Relaxed crystal structures

BaFe2O4 (F-43m), relaxed in r2SCAN+U:
{"group": "F-43m", "cell": {"a": 8.388}, "sites": [["Ba", "4b", 0.5, 0.5, 0.5], ["Fe", "4a", 0, 0, 0], ["Fe", "4c", 0.25, 0.25, 0.25], ["O", "16e", 0.1254, 0.1254, 0.1254]]}

BaFe2O4 (P-62c), relaxed in r2SCAN+U:
{"group": "P-62c", "cell": {"a": 5.401, "c": 9.028}, "sites": [["Ba", "2b", 0, 0, 0.25], ["Fe", "4f", "1/3", "2/3", 0.0467], ["O", "2c", "1/3", "2/3", 0.25], ["O", "6g", 0.3279, 0, 0]]}
